Relaxed crystal structures

Au5Sn7 (C2/m), relaxed in r2SCAN+rVV10:
{"group": "C2/m", "cell": {"a": 13.965, "b": 3.741, "c": 11.316, "beta": 104.81}, "sites": [["Au", "2a", 0, 0, 0], ["Au", "4i", 0.1171, 0, 0.4145], ["Au", "4i", 0.3061, 0, 0.1932], ["Sn", "2d", 0, 0.5, 0.5], ["Sn", "4i", 0.0435, 0, 0.7798], ["Sn", "4i", 0.2493, 0, 0.6417], ["Sn", "4i", 0.3396, 0, 0.9511]]}

Au5Sn4 (I4/m), relaxed in r2SCAN+rVV10:
{"group": "I4/m", "cell": {"a": 10.194, "c": 4.08}, "sites": [["Au", "2a", 0, 0, 0], ["Au", "8h", 0.3063, 0.4218, 0], ["Sn", "8h", 0.0944, 0.2694, 0]]}

Au5Sn4 (C2/m), no spin, relaxed in r2SCAN+rVV10:
{"group": "I2/m", "cell": {"a": 8.5, "b": 4.194, "c": 11.166, "beta": 85.1}, "sites": [["Au", "2a", 0, 0, 0], ["Au", "4i", 0.3636, 0, 0.3054], ["Au", "4i", 0.2816, 0, 0.5606], ["Sn", "4i", 0.3416, 0, 0.0643], ["Sn", "4i", 0.0826, 0, 0.7602]]}

Au2Sn3 (P63/mmc), relaxed in r2SCAN+rVV10:
{"group": "P6_3/mmc", "cell": {"a": 4.575, "c": 13.202}, "sites": [["Au", "4f", "1/3", "2/3", 0.1422], ["Sn", "2b", 0, 0, 0.25], ["Sn", "4f", "1/3", "2/3", 0.5736]]}

AuSn3 (I-42m), relaxed in r2SCAN+rVV10:
{"group": "I-42m", "cell": {"a": 11.748, "c": 5.659}, "sites": [["Au", "8f", 0.2945, 0, 0], ["Sn", "8g", 0.3601, 0, 0.5], ["Sn", "8i", 0.0928, 0.0928, 0.2705], ["Sn", "8i", 0.2173, 0.2173, 0.87]]}

AuSn2 (Pbca), relaxed in r2SCAN+rVV10:
{"group": "Pbca", "cell": {"a": 6.924, "b": 7.042, "c": 11.894}, "sites": [["Au", "8c", 0.0109, 0.1131, 0.1175], ["Sn", "8c", 0.1289, 0.023, 0.6728], ["Sn", "8c", 0.1456, 0.2539, 0.411]]}

AuSn2 (Pa-3), relaxed in r2SCAN+rVV10:
{"group": "Pa-3", "cell": {"a": 6.669}, "sites": [["Au", "4a", 0, 0, 0], ["Sn", "8c", 0.3745, 0.3745, 0.3745]]}

AuSnSb (P213), no spin, relaxed in r2SCAN+rVV10:
{"group": "P2_13", "cell": {"a": 6.655}, "sites": [["Au", "4a", -0.0009, -0.0009, -0.0009], ["Sn", "4a", 0.3791, 0.3791, 0.3791], ["Sb", "4a", 0.6275, 0.6275, 0.6275]]}

Au8Sn3 (C2/m), relaxed in r2SCAN+rVV10:
{"group": "C2/m", "cell": {"a": 8.359, "b": 5.057, "c": 10.416, "beta": 98.12}, "sites": [["Au", "4i", 0.088, 0, 0.7288], ["Au", "4i", 0.1775, 0, 0.4637], ["Au", "4i", 0.2595, 0, 0.2045], ["Au", "4i", 0.3388, 0, 0.9405], ["Sn", "2a", 0, 0, 0], ["Sn", "4i", 0.4172, 0, 0.6768]]}

Au5Sn (R32), relaxed in r2SCAN+rVV10:
{"group": "R32", "cell": {"a": 5.102, "c": 14.419}, "sites": [["Au", "6c", 0, 0, 0.1696], ["Au", "9d", 0.6712, 0, 0], ["Sn", "3b", 0, 0, 0.5]]}

Au5Sn (R32), relaxed in PBEsol:
{"group": "R32", "cell": {"a": 5.086, "c": 14.363}, "sites": [["Au", "6c", 0, 0, 0.1705], ["Au", "9d", 0.6727, 0, 0], ["Sn", "3b", 0, 0, 0.5]]}

Au2Sn3 (Pnma), relaxed in r2SCAN+rVV10:
{"group": "Pnma", "cell": {"a": 16.54, "b": 4.254, "c": 6.829}, "sites": [["Au", "4c", 0.008, 0.25, 0.2258], ["Au", "4c", 0.3264, 0.25, 0.2343], ["Sn", "4c", 0.08, 0.25, 0.5884], ["Sn", "4c", 0.2627, 0.25, 0.8657], ["Sn", "4c", 0.401, 0.25, 0.5998]]}
